Relaxed point defects in Y3DyS6 (P21/m)

Each is one defect in a periodic cell, named by the atoms that it adds and removes. Nearby atoms may have rearranged, and its site needn't be the most stable one. Unless it was free, the lattice is the bulk crystal's, which may come from another functional.

Dy in place of one S atom (Dy7S35Y18, charge +3), relaxed in r2SCAN+rVV10:
60
Lattice="-0.0021 0 10.4331 10.6075 0 -0.0021 0 11.5752 0" pbc="T T T"
Y 2.015 6.747 0.02
Y 1.968 3.081 0.48
Y 1.967 10.414 0.471
S 6.592 2.885 0.575
S 6.555 6.753 0.557
S 6.59 10.621 0.572
S 10.102 6.753 1.316
S 10.055 2.876 1.359
S 10.058 10.63 1.357
Y 5.231 4.847 1.919
Y 5.228 8.665 1.923
Y 5.325 0.965 2.02
S 2.42 0.957 2.164
S 2.404 4.972 2.193
S 2.404 8.537 2.2
S 7.724 0.965 3.205
S 7.68 4.82 3.174
S 7.683 8.685 3.17
Dy 10.432 0.968 3.333
Dy 10.396 4.847 3.297
Dy 10.401 8.662 3.299
S 4.794 2.924 3.85
S 4.814 6.752 3.87
S 4.794 10.581 3.853
S 1.183 2.933 4.624
S 1.181 10.578 4.628
S 1.155 6.75 4.684
Y 3.235 0.967 4.959
Y 3.218 4.903 5.132
Y 3.216 8.602 5.134
Y 7.273 2.899 5.181
Y 7.261 6.751 5.189
Y 7.275 10.602 5.181
S 9.248 4.883 5.807
S 9.241 8.625 5.807
S 9.303 0.962 5.851
S 5.707 0.965 6.543
S 5.731 4.82 6.547
S 5.728 8.688 6.547
S 2.913 2.969 7.08
Dy 10.51 3.029 7.086
S 2.905 10.533 7.087
Dy 10.518 10.468 7.089
Dy 0.077 6.755 7.214
S 2.857 6.752 7.243
Dy 2.264 0.967 8.326
S 8.184 2.887 8.381
S 8.172 6.756 8.385
S 8.188 10.624 8.385
Y 5.47 2.935 8.494
Y 5.357 6.752 8.486
Y 5.469 10.57 8.493
S 0.514 4.769 9.128
S 0.512 8.734 9.135
S 3.981 4.779 9.868
S 3.981 8.726 9.871
S 4.084 0.967 9.994
Y 8.586 0.964 10.376
Y 8.572 4.844 10.376
Y 8.569 8.664 10.38

Dy in place of one S atom (Dy7S35Y18, charge +5), loosely relaxed in r2SCAN+rVV10:
60
Lattice="-0.0021 0 10.4331 10.6075 0 -0.0021 0 11.5752 0" pbc="T T T"
S 3.508 0.849 0.357
S 6.599 2.894 0.514
S 6.602 6.758 0.564
S 6.652 10.689 0.553
S 10.167 2.865 1.319
S 10.139 6.81 1.29
S 10.457 10.84 1.388
Y 5.191 4.84 1.931
S 2.412 8.695 1.897
Y 5.302 8.68 1.891
S 2.397 4.814 1.959
Y 5.567 1.092 2.057
Dy 2.455 11.112 2.47
S 7.717 4.8 3.112
S 7.719 8.788 3.118
Dy 10.538 4.869 3.202
Dy 10.424 8.678 3.234
S 7.741 0.932 3.296
Dy 10.254 1.123 3.41
S 4.738 2.861 3.893
S 4.786 6.804 3.855
S 4.67 10.716 3.852
S 1.366 2.824 4.55
S 1.303 6.825 4.552
S 1.23 10.753 4.674
Y 7.336 6.756 5.085
Y 7.321 2.967 5.203
Y 3.275 4.875 5.254
Y 7.351 10.598 5.262
Y 3.306 8.61 5.378
Y 3.351 1.103 5.616
S 9.369 4.826 5.699
S 9.333 8.691 5.729
S 9.256 1.014 5.889
S 5.783 4.85 6.492
S 5.801 8.708 6.521
S 5.815 0.979 6.683
Dy 0.075 6.739 7.039
Dy 0.092 2.937 7.092
Dy 10.566 10.626 7.106
S 2.865 6.731 7.291
S 2.902 10.615 7.323
S 2.887 2.936 7.45
S 8.214 2.975 8.322
S 8.186 6.76 8.328
S 8.172 10.579 8.314
Y 5.48 3.014 8.461
Y 5.461 6.746 8.457
Y 5.476 10.556 8.507
S 0.487 0.975 8.971
S 0.434 4.874 9.027
S 0.364 8.591 8.993
S 4.079 4.848 9.841
S 4.099 8.647 9.815
Y 1.985 10.393 9.843
Y 8.652 1.01 10.238
Y 1.944 3.068 10.291
Y 2.041 6.699 10.336
Y 8.553 8.638 10.325
Y 8.587 4.86 10.374

Dy in place of one S atom (Dy7S35Y18, charge +4, atomic moments summing to 0.6 μB), loosely relaxed in r2SCAN+rVV10:
60
Lattice="-0.0021 0 10.4331 10.6075 0 -0.0021 0 11.5752 0" pbc="T T T"
Y 8.499 0.965 0.023
Y 2.028 3.128 0.529
Y 2.026 10.372 0.531
S 6.563 2.88 0.573
S 6.57 6.753 0.556
S 6.564 10.626 0.572
S 10.089 2.856 1.32
S 10.117 6.754 1.295
S 10.089 10.651 1.323
Y 5.245 4.857 1.926
Y 5.245 8.653 1.927
Y 5.297 0.966 2.028
S 2.417 0.962 2.166
S 2.414 5.007 2.207
S 2.415 8.493 2.213
S 7.725 0.967 3.185
S 7.692 4.807 3.155
S 7.693 8.699 3.155
Dy 10.434 0.967 3.326
Dy 10.397 4.856 3.286
Dy 10.399 8.649 3.289
S 4.784 2.927 3.851
S 4.815 6.751 3.88
S 4.783 10.578 3.85
S 1.188 2.943 4.606
S 1.186 10.565 4.607
S 1.155 6.75 4.693
Y 3.229 0.965 4.971
Y 7.259 2.896 5.167
Y 3.223 4.898 5.15
Y 7.258 6.75 5.17
Y 3.222 8.604 5.15
Y 7.261 10.608 5.164
S 9.318 0.964 5.848
S 9.236 4.887 5.799
S 9.233 8.617 5.802
S 5.705 0.965 6.537
S 5.734 4.815 6.549
S 5.737 8.693 6.549
Dy 10.506 3.061 7.041
Dy 10.507 10.443 7.04
S 2.872 2.931 7.112
S 2.877 10.572 7.106
Dy 0.084 6.752 7.228
S 2.857 6.755 7.258
Dy 2.165 0.96 8.375
S 8.208 2.845 8.402
S 8.182 6.757 8.385
S 8.212 10.667 8.404
Y 5.469 2.929 8.483
Y 5.369 6.753 8.488
Y 5.47 10.573 8.482
S 0.526 4.729 9.122
S 0.527 8.776 9.124
S 3.99 4.782 9.872
S 3.99 8.727 9.874
S 4.039 0.966 9.978
Y 8.576 4.838 10.372
Y 2.022 6.75 10.419
Y 8.577 8.671 10.374

Y in place of one S atom (Dy6S35Y19, charge +1), loosely relaxed in r2SCAN+rVV10:
60
Lattice="-0.0021 0 10.4331 10.6075 0 -0.0021 0 11.5752 0" pbc="T T T"
Y 2.003 6.756 0.036
Y 1.955 3.063 0.382
Y 1.951 10.45 0.409
S 6.589 2.885 0.575
S 6.561 6.754 0.561
S 6.59 10.623 0.575
S 10.095 6.749 1.334
S 10.061 2.88 1.355
S 10.057 10.628 1.368
Y 5.208 4.84 1.927
Y 5.213 8.669 1.925
Y 5.289 0.971 2.027
S 2.427 0.973 2.16
S 2.398 4.921 2.182
S 2.394 8.581 2.188
S 7.716 0.967 3.197
S 7.68 4.812 3.169
S 7.682 8.685 3.166
Dy 10.428 0.962 3.328
Dy 10.401 4.841 3.297
Dy 10.4 8.658 3.302
S 4.801 2.925 3.857
S 4.818 6.754 3.859
S 4.8 10.581 3.855
S 1.178 2.915 4.634
S 1.176 10.585 4.636
S 1.156 6.744 4.683
Y 3.235 0.962 4.958
Y 3.217 4.89 5.128
Y 3.214 8.592 5.122
Y 7.274 2.901 5.188
Y 7.281 6.752 5.19
Y 7.278 10.606 5.187
S 9.26 4.872 5.808
S 9.252 8.638 5.81
S 9.298 0.969 5.852
S 5.747 4.823 6.543
S 5.748 8.678 6.54
S 5.699 0.967 6.555
S 2.891 3.015 7.101
Dy 10.536 3.031 7.107
S 2.92 10.482 7.072
Dy 10.529 10.481 7.111
Dy 0.099 6.766 7.226
S 2.875 6.755 7.224
Y 2.282 0.938 8.296
S 8.195 2.871 8.396
S 8.172 6.755 8.385
S 8.191 10.633 8.392
Y 5.473 2.952 8.498
Y 5.359 6.755 8.489
Y 5.48 10.555 8.496
S 0.503 4.8 9.131
S 0.509 8.724 9.133
S 3.974 4.791 9.873
S 3.972 8.722 9.876
S 4.094 0.964 9.982
Y 8.577 0.968 10.408
Y 8.56 4.849 10.392
Y 8.564 8.664 10.392

Y in place of one S atom (Dy6S35Y19, charge +3), loosely relaxed in r2SCAN+rVV10:
60
Lattice="-0.0021 0 10.4331 10.6075 0 -0.0021 0 11.5752 0" pbc="T T T"
Y 2.027 6.745 0.023
S 3.541 0.966 0.262
S 6.674 2.882 0.504
S 6.596 6.754 0.55
S 6.693 10.607 0.506
S 10.241 2.734 1.328
S 10.113 6.74 1.307
S 10.202 10.731 1.315
Y 5.665 0.942 1.925
Y 5.21 4.8 1.914
Y 5.2 8.697 1.917
S 2.397 4.68 1.987
S 2.394 8.779 1.992
Y 2.659 1.094 2.777
S 7.689 4.749 3.144
Dy 10.491 4.79 3.193
S 7.683 8.749 3.151
Dy 10.502 8.696 3.182
Dy 10.151 0.947 3.394
S 7.653 0.961 3.432
S 4.66 2.736 3.811
S 4.79 6.746 3.831
S 4.598 10.804 3.789
S 1.315 2.71 4.547
S 1.282 6.747 4.518
S 1.351 10.822 4.516
Y 7.354 6.751 5.099
Y 3.248 4.852 5.194
Y 3.244 8.632 5.178
Y 7.352 2.945 5.277
Y 7.349 10.556 5.284
S 9.384 4.819 5.694
S 9.4 8.7 5.688
Y 3.382 0.933 5.877
S 9.274 0.962 5.915
S 5.761 4.815 6.476
S 5.752 8.691 6.472
S 5.841 0.963 6.773
Dy 0.128 6.753 7.031
Dy 0.065 2.92 7.08
Dy 0.075 10.591 7.082
S 2.897 6.749 7.188
S 2.876 2.978 7.424
S 2.874 10.498 7.438
S 8.211 2.976 8.277
S 8.183 6.751 8.279
S 8.204 10.516 8.265
Y 5.445 6.751 8.437
Y 5.472 3.03 8.497
Y 5.475 10.473 8.501
S 0.522 0.964 8.956
S 0.428 4.913 9.007
S 0.43 8.595 9.006
S 4.059 4.871 9.844
S 4.054 8.625 9.848
Y 8.679 0.96 10.144
Y 1.93 3.101 10.168
Y 1.925 10.389 10.204
Y 8.585 4.873 10.326
Y 8.591 8.627 10.333

Y in place of one S atom (Dy6S35Y19, charge +5), loosely relaxed in r2SCAN+rVV10:
60
Lattice="-0.0021 0 10.4331 10.6075 0 -0.0021 0 11.5752 0" pbc="T T T"
S 3.515 0.85 0.349
S 6.601 2.895 0.514
S 6.602 6.757 0.563
S 6.654 10.689 0.553
S 10.167 2.865 1.317
S 10.141 6.806 1.29
S 10.457 10.844 1.389
Y 5.19 4.841 1.932
S 2.411 8.698 1.891
Y 5.301 8.678 1.891
S 2.398 4.814 1.964
Y 5.57 1.095 2.057
Y 2.453 11.126 2.472
S 7.715 4.8 3.113
S 7.719 8.792 3.12
Dy 10.538 4.864 3.201
Dy 10.425 8.678 3.23
S 7.74 0.93 3.301
Dy 10.25 1.129 3.411
S 4.735 2.861 3.893
S 4.783 6.803 3.857
S 4.673 10.718 3.851
S 1.368 2.82 4.549
S 1.303 6.824 4.55
S 1.225 10.752 4.675
Y 7.336 6.758 5.084
Y 7.319 2.966 5.205
Y 3.274 4.873 5.257
Y 7.346 10.598 5.268
Y 3.303 8.613 5.378
Y 3.352 1.102 5.619
S 9.368 4.824 5.697
S 9.333 8.692 5.728
S 9.254 1.012 5.89
S 5.784 4.851 6.489
S 5.798 8.706 6.522
S 5.814 0.982 6.689
Dy 0.074 6.735 7.034
Dy 0.092 2.935 7.088
Dy 10.569 10.627 7.109
S 2.864 6.731 7.291
S 2.902 10.616 7.324
S 2.887 2.936 7.453
S 8.215 2.976 8.32
S 8.186 6.759 8.328
S 8.172 10.577 8.316
Y 5.482 3.021 8.46
Y 5.461 6.742 8.456
Y 5.474 10.554 8.507
S 0.49 0.979 8.972
S 0.434 4.873 9.025
S 0.364 8.585 8.992
S 4.081 4.848 9.843
S 4.099 8.644 9.814
Y 1.983 10.391 9.842
Y 8.655 1.012 10.237
Y 1.946 3.073 10.294
Y 2.043 6.694 10.339
Y 8.554 8.635 10.329
Y 8.587 4.861 10.373

Y in place of one S atom (Dy6S35Y19, charge +4, atomic moments summing to 0.8 μB), loosely relaxed in r2SCAN+rVV10:
60
Lattice="-0.0021 0 10.4331 10.6075 0 -0.0021 0 11.5752 0" pbc="T T T"
Y 2.032 6.742 0.039
S 3.61 0.965 0.125
S 6.669 2.882 0.521
S 6.662 10.608 0.515
S 6.602 6.747 0.56
S 10.268 2.726 1.328
S 10.124 6.743 1.321
S 10.229 10.737 1.315
Y 5.222 4.795 1.925
Y 5.21 8.697 1.921
Y 5.622 0.953 1.96
S 2.409 4.615 1.984
S 2.399 8.774 1.979
Y 2.596 1.134 2.669
S 7.706 4.738 3.148
Dy 10.513 4.785 3.207
Dy 10.52 8.704 3.196
S 7.695 8.758 3.152
S 7.671 0.969 3.404
Dy 10.178 0.951 3.426
S 4.652 2.751 3.85
S 4.793 6.743 3.83
S 4.604 10.784 3.804
S 1.292 6.744 4.514
S 1.346 10.807 4.518
S 1.305 2.74 4.58
Y 7.347 6.751 5.088
Y 3.263 4.851 5.224
Y 3.26 8.644 5.198
Y 7.326 2.935 5.277
Y 7.331 10.567 5.272
S 9.381 4.817 5.704
S 9.402 8.695 5.694
Y 3.355 0.947 5.792
S 9.26 0.96 5.93
S 5.763 4.819 6.492
S 5.759 8.688 6.472
S 5.822 0.957 6.767
Dy 0.116 6.753 7.028
Dy 0.06 2.915 7.086
Dy 0.078 10.592 7.078
S 2.889 6.754 7.2
S 2.873 2.982 7.414
S 2.868 10.505 7.416
S 8.194 2.987 8.291
S 8.185 6.759 8.297
S 8.2 10.517 8.285
Y 5.441 6.754 8.437
Y 5.451 3 8.511
Y 5.457 10.487 8.505
S 0.502 0.957 8.96
S 0.421 4.915 9.012
S 0.428 8.581 9.016
S 4.071 4.884 9.849
S 4.065 8.622 9.849
Y 1.944 3.096 10.125
Y 8.664 0.956 10.169
Y 1.937 10.392 10.174
Y 8.59 4.866 10.337
Y 8.591 8.633 10.336
